Relaxed point defects in Sr3Sn2O7 (Cmcm)

Each is one defect in a periodic cell, named by the atoms that it adds and removes. Nearby atoms may have rearranged, and its site needn't be the most stable one. Unless it was free, the lattice is the bulk crystal's, which may come from another functional.

One O vacancy (O55Sn16Sr24, charge +2), relaxed in r2SCAN:
95
Lattice="0 -11.5955 0 10.2691 2.8989 -5.7226 10.2691 -2.8989 5.7226" pbc="T T T"
Sr 10.268 -7.33 -4.329
Sn 8.099 -4.306 -4.293
Sn 12.438 -4.307 -4.292
Sr 10.269 -1.388 -4.277
O 10.269 1.112 -4.314
Sn 8.249 1.443 -4.29
Sn 12.287 1.443 -4.29
O 8.559 -8.68 -2.873
O 11.976 -8.688 -2.866
O 8.453 -5.736 -2.919
O 12.067 -5.746 -2.933
O 8.629 -2.929 -2.904
O 11.904 -2.937 -2.896
O 8.018 0.003 -2.854
O 12.518 -0.005 -2.862
O 6.263 -7.396 -1.639
O 14.271 -7.391 -1.642
Sr 6.459 -10.037 -1.451
Sr 14.077 -10.037 -1.455
Sr 3.86 -7.215 -1.535
Sn 8.277 -7.222 -1.451
Sn 12.256 -7.221 -1.453
Sr 16.675 -7.213 -1.53
O 6.232 -1.8 -1.502
O 14.304 -1.8 -1.498
Sr 10.267 -10.119 -1.422
Sr 6.386 -4.315 -1.354
Sr 14.154 -4.315 -1.357
Sn 8.256 -1.461 -1.44
Sn 12.28 -1.461 -1.441
Sr 3.826 -1.361 -1.409
Sr 16.711 -1.36 -1.405
O 10.268 -1.054 -1.437
O 4.04 -10.301 -1.307
O 16.498 -10.297 -1.306
O 4.01 -4.724 -1.326
O 16.53 -4.724 -1.327
Sr 10.268 -4.38 -1.311
O 10.267 -6.973 -1.174
O 1.758 -11.589 -0.002
O 8.375 -8.71 -0.025
O 12.162 -8.702 -0.02
O 18.619 -8.651 0.048
O 1.929 -8.641 0.035
O 18.938 -5.856 0.032
O 1.606 -5.848 0.04
O 7.997 -5.793 -0.01
O 12.537 -5.785 -0.019
O 2.251 -2.911 0.012
O 8.539 -2.904 0.002
O 11.996 -2.896 0.007
O 18.288 -2.919 0.02
O 7.973 -0.015 -0.01
O 12.563 -0.007 -0.018
O 18.779 -0.001 -0.008
O 10.269 -10.478 1.354
Sr 3.822 -10.227 1.417
Sn 8.231 -10.164 1.41
Sn 12.306 -10.163 1.408
Sr 16.715 -10.228 1.418
Sr 10.269 -7.281 1.437
Sr 14.035 -7.344 1.45
Sr 3.863 -4.373 1.45
Sn 8.23 -4.362 1.444
Sn 12.306 -4.361 1.442
O 6.211 -4.026 1.37
O 14.325 -4.025 1.37
Sr 6.452 -1.504 1.42
Sr 10.267 -1.474 1.438
Sr 14.085 -1.503 1.413
O 4.047 -1.151 1.438
O 16.49 -1.153 1.433
O 6.203 -9.884 1.5
O 14.334 -9.883 1.5
Sr 6.502 -7.346 1.456
O 4.13 -7.029 1.475
O 16.406 -7.027 1.452
O 10.268 -4.718 1.481
Sr 16.674 -4.373 1.452
O 8.52 -8.696 2.85
O 8.057 -11.591 2.867
O 12.481 -11.598 2.858
O 12.019 -8.701 2.855
O 7.961 -5.805 2.882
O 12.577 -5.81 2.874
O 8.433 -2.908 2.873
O 12.103 -2.915 2.878
O 10.269 -12.769 4.153
Sr 10.27 -10.188 4.159
Sn 8.26 -13.033 4.295
Sn 12.278 -13.033 4.293
Sn 8.266 -7.261 4.316
Sn 12.274 -7.26 4.315
O 10.27 -6.852 4.269
Sr 10.269 -4.317 4.278

One O vacancy (O55Sn16Sr24, charge +1, atomic moments summing to 0.6 μB), relaxed in r2SCAN:
95
Lattice="0 -11.5955 0 10.2691 2.8989 -5.7226 10.2691 -2.8989 5.7226" pbc="T T T"
Sr 10.268 -7.307 -4.311
Sn 8.269 -4.323 -4.295
Sn 12.268 -4.323 -4.296
Sr 10.269 -1.403 -4.286
O 10.269 1.087 -4.307
Sn 8.248 1.447 -4.292
Sn 12.288 1.447 -4.293
O 8.566 -8.684 -2.867
O 11.969 -8.696 -2.856
O 8.342 -5.773 -2.868
O 12.183 -5.79 -2.888
O 8.611 -2.89 -2.875
O 11.924 -2.902 -2.863
O 8.005 0.006 -2.858
O 12.532 -0.006 -2.87
O 6.239 -7.453 -1.577
O 14.296 -7.449 -1.577
Sr 14.09 -10.043 -1.457
Sr 3.834 -7.202 -1.479
Sr 16.701 -7.2 -1.472
O 6.228 -1.795 -1.479
O 14.309 -1.794 -1.474
Sr 10.267 -10.108 -1.415
Sr 6.445 -10.045 -1.45
Sn 8.263 -7.241 -1.426
Sn 12.271 -7.24 -1.428
O 4.032 -4.698 -1.392
O 16.506 -4.698 -1.396
Sr 6.422 -4.312 -1.411
Sr 14.117 -4.31 -1.416
Sr 3.838 -1.361 -1.414
Sn 8.252 -1.445 -1.428
Sn 12.284 -1.445 -1.429
Sr 16.7 -1.36 -1.408
O 10.268 -1.032 -1.397
O 4.042 -10.354 -1.329
O 16.495 -10.352 -1.331
Sr 10.269 -4.377 -1.323
O 10.267 -6.961 -1.189
O 1.725 -11.586 0.002
O 1.991 -8.671 -0.001
O 8.407 -8.725 -0.019
O 12.13 -8.712 -0.008
O 18.554 -8.688 0.018
O 1.657 -5.79 0.007
O 7.978 -5.804 0.005
O 12.555 -5.792 -0.009
O 18.884 -5.803 -0.005
O 2.271 -2.895 -0.003
O 8.536 -2.907 0.002
O 12 -2.895 0.012
O 18.268 -2.907 0.009
O 7.955 -0.011 0.001
O 12.582 0.001 -0.012
O 18.811 -0.003 -0.009
O 10.269 -10.498 1.373
Sr 3.81 -10.186 1.432
Sn 8.223 -10.161 1.421
Sn 12.314 -10.161 1.42
Sr 16.726 -10.187 1.435
Sr 10.27 -7.279 1.435
O 16.526 -7.043 1.444
Sr 3.828 -4.423 1.429
Sn 8.221 -4.363 1.434
Sn 12.315 -4.362 1.433
Sr 16.709 -4.422 1.436
O 6.194 -4.037 1.387
O 14.343 -4.037 1.388
Sr 6.427 -1.513 1.417
Sr 10.268 -1.477 1.437
Sr 14.109 -1.513 1.408
O 4.041 -1.116 1.442
O 16.496 -1.117 1.436
O 6.197 -9.852 1.498
O 14.34 -9.852 1.5
Sr 6.434 -7.332 1.46
Sr 14.103 -7.332 1.451
O 4.01 -7.045 1.458
O 10.268 -4.721 1.462
O 12.514 -11.606 2.849
O 8.534 -8.693 2.846
O 8.025 -11.594 2.864
O 12.003 -8.704 2.856
O 7.952 -5.798 2.868
O 12.586 -5.808 2.855
O 8.448 -2.915 2.865
O 12.089 -2.927 2.875
O 10.269 -12.752 4.129
Sr 10.268 -10.175 4.176
O 10.269 -6.826 4.249
Sn 8.257 -13.044 4.285
Sn 12.281 -13.044 4.284
Sn 8.256 -7.24 4.291
Sn 12.283 -7.239 4.289
Sr 10.269 -4.306 4.276

One Sr vacancy (O56Sn16Sr23, charge -2), loosely relaxed in r2SCAN:
95
Lattice="0 -11.5955 0 10.2691 2.8989 -5.7226 10.2691 -2.8989 5.7226" pbc="T T T"
Sr 10.342 -7.282 -4.284
O 10.263 -4.748 -4.307
Sn 12.332 -4.361 -4.295
Sn 8.245 -4.341 -4.304
Sr 10.312 -1.427 -4.303
O 10.246 1.123 -4.277
Sn 8.221 1.452 -4.286
Sn 12.307 1.485 -4.292
O 8.517 -8.665 -2.892
O 8.004 -5.793 -2.859
O 8.564 -2.873 -2.868
O 11.964 -2.869 -2.883
O 12.415 0.013 -2.853
O 11.993 -8.73 -2.819
O 7.956 0.036 -2.831
O 12.431 -5.667 -2.741
O 4.052 -10.505 -1.674
Sr 16.632 -7.216 -1.632
O 16.492 -10.424 -1.471
Sr 10.277 -10.12 -1.46
Sr 14.098 -10.067 -1.506
Sn 12.337 -7.24 -1.458
O 16.496 -4.707 -1.456
Sr 10.316 -4.365 -1.484
O 14.317 -1.754 -1.502
O 6.221 -7.585 -1.399
Sn 8.25 -7.251 -1.432
Sr 3.832 -7.158 -1.443
O 10.277 -6.895 -1.448
O 4.043 -4.623 -1.365
Sr 6.438 -4.271 -1.424
Sr 14.107 -4.28 -1.414
O 6.227 -1.748 -1.404
Sr 3.834 -1.396 -1.36
Sn 8.261 -1.446 -1.423
Sn 12.289 -1.442 -1.436
Sr 16.7 -1.367 -1.435
O 10.269 -1.05 -1.39
Sr 6.357 -10.109 -1.231
O 14.32 -7.569 -1.189
O 2.178 -8.57 -0.12
O 18.799 -11.566 0.014
O 8.589 -8.711 -0.022
O 11.989 -8.711 -0.004
O 18.215 -8.648 -0.039
O 1.693 -5.767 0.01
O 7.991 -5.824 0.007
O 12.465 -5.822 0.037
O 18.826 -5.76 0.023
O 2.129 -2.889 -0.007
O 8.56 -2.926 -0.01
O 12.007 -2.905 -0.01
O 18.285 -2.899 -0.01
O 1.723 -0.041 -0.046
O 8.034 -0.029 0.017
O 12.621 0.007 -0.02
O 14.321 -4.055 1.344
O 16.479 -1.124 1.305
O 10.309 -10.558 1.388
Sn 8.317 -10.155 1.429
Sn 12.319 -10.156 1.418
Sr 16.713 -10.21 1.421
O 6.329 -9.85 1.448
Sr 6.36 -7.366 1.422
Sr 10.297 -7.271 1.392
Sr 14.125 -7.299 1.394
O 4.038 -6.815 1.421
Sn 8.24 -4.37 1.43
Sn 12.288 -4.356 1.44
Sr 16.712 -4.413 1.431
Sr 3.835 -4.315 1.425
O 6.235 -4.006 1.409
O 4.054 -1.473 1.426
Sr 6.417 -1.478 1.432
O 14.34 -9.827 1.51
O 10.259 -4.751 1.466
Sr 10.268 -1.481 1.462
Sr 14.111 -1.526 1.467
O 16.501 -6.904 1.55
O 8.09 -11.638 2.835
O 12.5 -11.616 2.831
O 7.935 -5.82 2.848
O 8.62 -8.719 2.875
O 12.023 -8.7 2.865
O 12.589 -5.786 2.874
O 8.532 -2.927 2.883
O 11.969 -2.907 2.856
O 10.26 -6.836 4.221
Sn 8.261 -13.035 4.298
Sn 12.345 -13.04 4.321
O 10.285 -12.699 4.325
Sr 10.318 -10.167 4.345
Sn 8.252 -7.256 4.274
Sn 12.278 -7.236 4.29
Sr 10.275 -4.319 4.316

One Sr vacancy (O56Sn16Sr23, charge -1, atomic moments summing to 0.9 μB), relaxed in r2SCAN:
95
Lattice="0 -11.5955 0 10.2691 2.8989 -5.7226 10.2691 -2.8989 5.7226" pbc="T T T"
Sr 10.339 -7.271 -4.284
O 10.263 -4.738 -4.313
Sn 12.327 -4.365 -4.294
Sn 8.245 -4.341 -4.301
Sr 10.302 -1.442 -4.299
O 10.247 1.124 -4.274
Sn 8.218 1.453 -4.286
Sn 12.286 1.494 -4.292
O 8.515 -8.671 -2.886
O 8.014 -5.795 -2.86
O 8.566 -2.875 -2.868
O 11.964 -2.865 -2.886
O 12.437 0.018 -2.863
O 12.002 -8.729 -2.819
O 7.966 0.032 -2.836
O 12.417 -5.668 -2.739
O 4.049 -10.501 -1.673
Sr 16.639 -7.218 -1.592
O 16.494 -10.423 -1.477
Sr 10.274 -10.114 -1.454
Sr 14.104 -10.068 -1.48
Sn 12.337 -7.237 -1.457
O 16.496 -4.705 -1.452
Sr 10.314 -4.366 -1.482
O 14.312 -1.757 -1.51
O 6.222 -7.582 -1.391
Sr 3.836 -7.164 -1.444
Sn 8.244 -7.249 -1.434
O 10.273 -6.907 -1.442
O 4.041 -4.623 -1.353
Sr 6.434 -4.274 -1.434
Sr 14.108 -4.285 -1.415
O 6.231 -1.747 -1.399
Sr 3.839 -1.394 -1.393
Sn 8.261 -1.444 -1.429
Sn 12.292 -1.443 -1.436
Sr 16.692 -1.37 -1.433
O 10.274 -1.041 -1.393
Sr 6.362 -10.109 -1.274
O 14.317 -7.564 -1.186
O 2.171 -8.572 -0.118
O 18.799 -11.569 0.015
O 8.569 -8.708 -0.012
O 11.995 -8.712 -0.006
O 18.222 -8.654 -0.033
O 1.698 -5.764 0.012
O 7.999 -5.82 0.008
O 12.452 -5.825 0.041
O 18.821 -5.765 0.018
O 2.139 -2.887 0.001
O 8.552 -2.917 -0.005
O 12.008 -2.905 -0.009
O 18.298 -2.897 -0.009
O 1.728 -0.043 -0.048
O 8.027 -0.022 0.015
O 12.618 0.005 -0.021
O 14.317 -4.058 1.347
O 16.48 -1.127 1.308
O 10.314 -10.552 1.38
Sn 8.33 -10.162 1.429
Sn 12.324 -10.157 1.418
Sr 16.71 -10.207 1.427
Sr 6.36 -7.349 1.424
Sr 10.3 -7.264 1.39
Sr 14.127 -7.294 1.398
O 4.036 -6.833 1.42
Sr 3.832 -4.353 1.43
Sn 8.243 -4.367 1.429
Sn 12.289 -4.357 1.441
Sr 16.708 -4.41 1.432
O 6.231 -4.015 1.404
O 4.049 -1.464 1.411
Sr 6.451 -1.499 1.435
O 6.332 -9.846 1.454
O 14.338 -9.826 1.506
O 16.505 -6.907 1.543
O 10.26 -4.739 1.472
Sr 10.278 -1.484 1.461
Sr 14.111 -1.523 1.467
O 8.087 -11.63 2.837
O 12.49 -11.617 2.831
O 7.944 -5.817 2.848
O 8.603 -8.713 2.867
O 12.02 -8.702 2.862
O 12.579 -5.787 2.877
O 8.522 -2.921 2.877
O 11.974 -2.906 2.857
O 10.262 -6.841 4.228
Sn 8.259 -13.035 4.299
Sn 12.344 -13.038 4.321
O 10.283 -12.703 4.321
Sr 10.319 -10.169 4.35
Sn 8.244 -7.252 4.279
Sn 12.285 -7.241 4.286
Sr 10.268 -4.313 4.301

One Sn vacancy (O56Sn15Sr24, charge -4), loosely relaxed in r2SCAN:
95
Lattice="0 -11.5955 0 10.2691 2.8989 -5.7226 10.2691 -2.8989 5.7226" pbc="T T T"
Sr 10.509 -7.033 -4.294
O 10.068 -4.638 -4.294
Sn 8.124 -4.36 -4.294
Sr 10.405 -1.719 -4.291
O 10.289 0.922 -4.278
Sn 8.297 1.434 -4.29
Sn 12.314 1.44 -4.293
O 8.558 -8.709 -2.856
O 8.454 -2.865 -2.864
O 12.651 0.021 -2.854
O 11.944 -8.762 -2.821
O 12.363 -5.91 -2.836
O 7.845 -5.797 -2.835
O 12.123 -2.8 -2.813
O 7.939 0.018 -2.842
Sr 14.009 -4.301 -1.9
Sr 10.465 -4.352 -1.804
O 4.095 -4.658 -1.569
O 16.472 -10.534 -1.498
Sr 16.692 -7.148 -1.482
O 16.493 -4.634 -1.464
Sr 16.694 -1.418 -1.475
O 4.054 -10.465 -1.429
Sr 6.425 -10.102 -1.402
Sr 10.275 -10.125 -1.416
Sr 14.114 -10.06 -1.426
O 6.212 -7.632 -1.419
O 14.328 -7.563 -1.432
Sn 12.283 -7.26 -1.411
Sn 8.227 -7.247 -1.437
O 10.219 -6.858 -1.367
Sr 6.425 -4.263 -1.363
Sr 3.833 -1.354 -1.442
Sn 8.247 -1.44 -1.433
Sn 12.322 -1.422 -1.411
O 10.262 -1.038 -1.439
O 14.356 -1.772 -1.29
O 6.21 -1.741 -1.333
Sr 3.755 -7.205 -0.964
O 1.668 -0.075 -0.05
O 12.519 -11.575 0
O 2.099 -8.815 -0.02
O 8.533 -8.719 0.009
O 11.963 -8.682 0.013
O 18.084 -8.718 -0.014
O 7.979 -5.815 0.014
O 12.587 -5.787 0.016
O 18.746 -5.776 -0.01
O 1.867 -5.701 -0.049
O 2.385 -2.883 -0.001
O 8.563 -2.901 -0.013
O 11.969 -2.861 0.048
O 18.24 -2.869 -0.025
O 8.011 -0.011 0.013
O 18.812 -0.013 -0.005
O 14.322 -9.816 1.234
O 10.284 -10.566 1.349
Sr 3.785 -9.976 1.436
O 6.246 -9.868 1.446
Sr 6.594 -7.372 1.448
Sr 10.275 -7.252 1.436
O 4.357 -7.067 1.431
O 16.422 -6.844 1.399
Sr 3.716 -4.696 1.434
Sr 16.673 -4.356 1.378
Sn 8.26 -4.347 1.401
Sn 12.302 -4.337 1.403
O 6.217 -4.023 1.405
Sr 6.363 -1.494 1.428
Sr 10.245 -1.485 1.416
Sr 14.121 -1.513 1.409
O 16.512 -1.154 1.438
O 4.033 -0.958 1.426
Sr 16.671 -10.265 1.487
Sn 8.281 -10.18 1.461
Sn 12.307 -10.146 1.457
Sr 14.096 -7.321 1.458
O 10.278 -4.742 1.513
O 14.311 -3.994 1.622
O 7.941 -11.633 2.842
O 11.979 -8.652 2.8
O 11.953 -2.871 2.842
O 12.606 -11.572 2.86
O 8.563 -8.698 2.86
O 8.048 -5.783 2.861
O 12.507 -5.771 2.864
O 8.533 -2.91 2.851
O 10.211 -12.641 4.23
Sn 12.276 -13.056 4.269
Sn 8.217 -13.047 4.295
Sn 8.264 -7.237 4.296
Sn 12.331 -7.22 4.273
O 10.274 -6.845 4.301
Sr 10.257 -4.331 4.259
Sr 10.489 -10.146 4.676

One Sn vacancy (O56Sn15Sr24, charge -3, atomic moments summing to 0.8 μB), loosely relaxed in r2SCAN:
95
Lattice="0 -11.5955 0 10.2691 2.8989 -5.7226 10.2691 -2.8989 5.7226" pbc="T T T"
Sr 10.503 -7.013 -4.297
O 10.07 -4.616 -4.294
Sn 8.122 -4.362 -4.297
Sr 10.405 -1.719 -4.29
O 10.286 0.928 -4.277
Sn 8.294 1.435 -4.288
Sn 12.299 1.445 -4.292
O 8.551 -8.701 -2.854
O 8.44 -2.865 -2.869
O 12.647 0.028 -2.852
O 11.947 -8.744 -2.833
O 12.417 -5.871 -2.83
O 7.847 -5.798 -2.833
O 12.174 -2.81 -2.826
O 7.94 0.025 -2.834
Sr 10.467 -4.332 -1.809
Sr 13.989 -4.309 -1.67
O 4.097 -4.661 -1.573
O 16.479 -10.527 -1.493
Sr 16.694 -7.149 -1.47
O 16.469 -4.622 -1.509
Sr 16.703 -1.413 -1.46
O 10.265 -1.061 -1.459
O 4.063 -10.474 -1.448
Sr 6.427 -10.096 -1.394
Sr 10.269 -10.132 -1.429
Sr 14.119 -10.062 -1.416
O 6.199 -7.612 -1.382
O 14.336 -7.575 -1.427
Sn 8.231 -7.241 -1.437
Sn 12.295 -7.249 -1.422
O 10.232 -6.842 -1.381
Sr 6.432 -4.261 -1.367
Sr 3.836 -1.357 -1.439
Sn 8.245 -1.439 -1.432
Sn 12.321 -1.423 -1.417
O 14.359 -1.77 -1.293
O 6.209 -1.74 -1.344
Sr 3.74 -7.214 -1.189
O 12.513 -11.58 -0.007
O 2.151 -8.772 -0.031
O 8.527 -8.703 0.016
O 11.967 -8.677 0.003
O 18.104 -8.72 -0.013
O 7.971 -5.834 0.031
O 12.587 -5.789 0.029
O 18.725 -5.782 -0.021
O 1.914 -5.714 -0.037
O 2.377 -2.879 0.001
O 8.548 -2.908 -0.011
O 11.983 -2.884 0.028
O 18.232 -2.877 -0.02
O 1.678 -0.056 -0.04
O 8.018 -0.012 0.016
O 18.823 -0.013 -0.008
O 14.319 -9.826 1.294
O 10.278 -10.562 1.352
Sn 12.292 -10.147 1.437
Sr 3.773 -10.037 1.429
O 6.238 -9.847 1.441
Sr 6.594 -7.383 1.448
Sr 10.285 -7.258 1.436
O 4.257 -7.137 1.431
O 16.418 -6.853 1.398
Sr 3.696 -4.593 1.433
Sn 8.257 -4.354 1.404
Sr 16.686 -4.359 1.402
Sn 12.288 -4.339 1.422
O 6.196 -4.075 1.416
Sr 6.375 -1.517 1.424
Sr 10.249 -1.486 1.412
Sr 14.121 -1.51 1.404
O 16.512 -1.147 1.439
O 4.033 -0.993 1.433
Sr 16.685 -10.261 1.461
Sn 8.277 -10.178 1.458
Sr 14.092 -7.322 1.457
O 10.272 -4.746 1.512
O 14.309 -4.002 1.571
O 7.939 -11.627 2.842
O 12.6 -11.576 2.845
O 8.535 -8.67 2.834
O 11.994 -8.675 2.82
O 8.53 -2.908 2.849
O 11.957 -2.867 2.849
O 8.041 -5.796 2.854
O 12.505 -5.774 2.874
O 10.229 -12.633 4.247
Sn 8.228 -13.043 4.295
Sn 12.29 -13.045 4.278
Sn 8.253 -7.234 4.297
Sn 12.329 -7.222 4.282
O 10.273 -6.866 4.324
Sr 10.262 -4.338 4.275
Sr 10.488 -10.132 4.677

One interstitial O atom (O57Sn16Sr24, charge -2), loosely relaxed in r2SCAN:
97
Lattice="0 -11.5955 0 10.2691 2.8989 -5.7226 10.2691 -2.8989 5.7226" pbc="T T T"
Sr 10.205 -1.655 -4.459
Sr 10.185 -7.055 -4.351
O 10.309 -4.541 -4.357
Sn 7.745 -4.352 -4.302
Sn 12.313 -4.356 -4.33
Sn 8.282 1.414 -4.291
Sn 12.249 1.437 -4.274
O 10.261 0.981 -4.212
O 6.115 -5.206 -3.349
O 11.934 -8.521 -3.05
O 12.098 -2.719 -3.062
O 8.567 -8.613 -2.987
O 8.312 -2.809 -3.029
O 8.529 -5.768 -2.797
O 12.49 -5.634 -2.701
O 8.034 0.144 -2.672
O 12.51 0.185 -2.657
O 16.497 -4.455 -1.751
Sr 10.258 -4.35 -1.699
O 16.506 -10.542 -1.593
Sr 10.285 -10.189 -1.567
O 14.319 -7.627 -1.648
Sr 16.675 -7.061 -1.565
O 4.044 -10.469 -1.495
O 10.247 -1.181 -1.485
O 6.291 -7.616 -1.404
Sn 8.319 -7.251 -1.434
Sn 12.325 -7.269 -1.422
Sr 3.896 -7.118 -1.37
O 6.205 -1.711 -1.369
O 14.312 -1.72 -1.434
Sn 8.228 -1.482 -1.439
Sn 12.286 -1.474 -1.447
Sr 16.705 -1.466 -1.382
Sr 6.439 -10.105 -1.303
Sr 14.155 -10.134 -1.325
Sr 14.15 -4.307 -1.277
Sr 3.831 -1.407 -1.274
O 10.343 -6.926 -1.176
O 4.061 -4.546 -1.248
Sr 6.453 -4.341 -1.222
O 8.57 -8.885 -0.16
O 12.076 -8.924 -0.184
O 1.804 -5.956 -0.209
O 18.845 -5.963 -0.202
O 11.972 -3.102 -0.205
O 1.765 -0.188 -0.17
O 8.553 -3.07 -0.146
O 18.76 -0.165 -0.144
O 2.263 -8.882 0.149
O 18.17 -8.826 0.106
O 18.326 -3.079 0.142
O 8.045 -5.95 0.154
O 12.658 -5.978 0.158
O 2.166 -3.054 0.176
O 8.117 -0.192 0.162
O 12.356 -0.237 0.182
O 16.327 -6.269 0.629
O 14.326 -10.089 1.282
O 6.236 -9.901 1.343
O 4.063 -6.963 1.303
Sr 10.272 -1.466 1.272
Sn 8.284 -10.169 1.415
Sn 12.304 -10.18 1.429
Sr 10.335 -7.29 1.362
Sn 8.311 -4.365 1.444
Sn 12.308 -4.356 1.411
O 14.273 -3.897 1.368
O 16.51 -1.284 1.41
O 4.03 -1.202 1.378
Sr 3.815 -10.26 1.491
Sr 14.322 -7.358 1.52
Sr 6.44 -7.32 1.455
O 10.319 -4.768 1.509
Sr 3.841 -4.403 1.487
O 6.268 -4.09 1.47
Sr 6.441 -1.535 1.525
Sr 14.095 -1.437 1.541
O 10.294 -10.489 1.566
Sr 16.721 -10.298 1.578
Sr 16.616 -4.168 1.6
O 8.496 -8.556 2.673
O 12.192 -8.538 2.682
O 8.601 -2.745 2.701
O 11.964 -2.729 2.696
O 8.036 -11.474 2.978
O 8.174 -5.611 3.043
O 12.569 -5.627 3.019
O 12.523 -11.435 3.05
Sr 10.279 -4.371 4.182
Sn 8.232 -13.051 4.286
Sn 12.276 -13.056 4.297
Sr 10.262 -10.156 4.287
Sn 8.249 -7.262 4.276
Sn 12.321 -7.23 4.288
O 10.298 -6.934 4.272
O 10.248 -12.67 4.441

One interstitial O atom (O57Sn16Sr24, charge -1, atomic moments summing to 0.9 μB), loosely relaxed in r2SCAN:
97
Lattice="0 -11.5955 0 10.2691 2.8989 -5.7226 10.2691 -2.8989 5.7226" pbc="T T T"
Sr 10.212 -7.137 -4.361
Sr 10.233 -1.565 -4.448
O 10.237 -4.587 -4.346
Sn 12.273 -4.356 -4.318
Sn 8.059 -4.349 -4.324
Sn 8.278 1.423 -4.289
Sn 12.268 1.434 -4.279
O 10.269 1.006 -4.221
O 8.56 -8.597 -2.991
O 11.948 -8.534 -3.039
O 8.385 -2.772 -3.039
O 12.04 -2.736 -3.05
O 8.447 -5.739 -2.742
O 12.431 -5.631 -2.703
O 8.032 0.15 -2.678
O 12.515 0.172 -2.672
O 16.5 -4.542 -1.654
O 16.506 -10.512 -1.57
Sr 10.288 -10.169 -1.554
O 14.316 -7.594 -1.64
Sr 10.272 -4.368 -1.61
O 4.041 -10.443 -1.479
O 6.272 -7.539 -1.486
Sr 16.688 -7.128 -1.541
O 14.311 -1.749 -1.483
Sn 8.31 -7.26 -1.421
Sn 12.318 -7.267 -1.427
O 6.212 -1.737 -1.417
Sn 8.237 -1.475 -1.434
Sn 12.287 -1.47 -1.445
Sr 16.701 -1.442 -1.356
O 10.255 -1.142 -1.434
Sr 6.438 -10.082 -1.317
Sr 14.145 -10.119 -1.328
Sr 3.861 -7.169 -1.338
O 4.058 -4.619 -1.342
Sr 6.461 -4.348 -1.25
Sr 14.131 -4.314 -1.308
Sr 3.837 -1.399 -1.294
O 10.33 -6.944 -1.191
O 8.531 -8.888 -0.167
O 12.09 -8.904 -0.171
O 1.773 -5.961 -0.185
O 18.866 -5.957 -0.204
O 11.99 -3.089 -0.187
O 1.756 -0.183 -0.163
O 8.546 -3.076 -0.15
O 18.772 -0.157 -0.138
O 18.213 -8.832 0.104
O 18.324 -3.073 0.145
O 2.219 -8.875 0.161
O 8.038 -5.967 0.165
O 12.638 -5.97 0.151
O 2.202 -3.065 0.17
O 8.073 -0.19 0.157
O 12.423 -0.221 0.172
O 16.376 -6.389 0.721
O 14.329 -10.015 1.332
O 4.037 -6.985 1.344
Sr 10.275 -1.468 1.285
Sn 8.272 -10.173 1.408
Sn 12.305 -10.181 1.426
O 6.231 -9.888 1.363
Sr 10.315 -7.288 1.36
Sn 8.295 -4.371 1.442
Sn 12.31 -4.359 1.418
O 6.254 -4.094 1.44
O 14.291 -3.933 1.38
O 16.508 -1.255 1.406
O 4.036 -1.184 1.373
O 10.288 -10.5 1.509
Sr 16.722 -10.264 1.547
Sr 3.819 -10.241 1.488
Sr 14.225 -7.359 1.539
Sr 6.43 -7.316 1.502
O 10.31 -4.764 1.5
Sr 3.84 -4.423 1.5
Sr 6.435 -1.549 1.516
Sr 14.099 -1.46 1.544
Sr 16.644 -4.202 1.601
O 16.47 -7.894 2.185
O 8.51 -8.567 2.684
O 12.117 -8.556 2.697
O 8.587 -2.764 2.707
O 11.981 -2.744 2.706
O 8.052 -11.483 2.971
O 12.503 -11.443 3.042
O 8.113 -5.632 3.031
O 12.569 -5.649 3.01
Sr 10.277 -10.154 4.219
Sr 10.275 -4.359 4.181
Sn 8.243 -13.057 4.283
Sn 12.272 -13.057 4.299
Sn 8.256 -7.26 4.28
Sn 12.314 -7.243 4.293
O 10.295 -6.906 4.289
O 10.253 -12.679 4.415
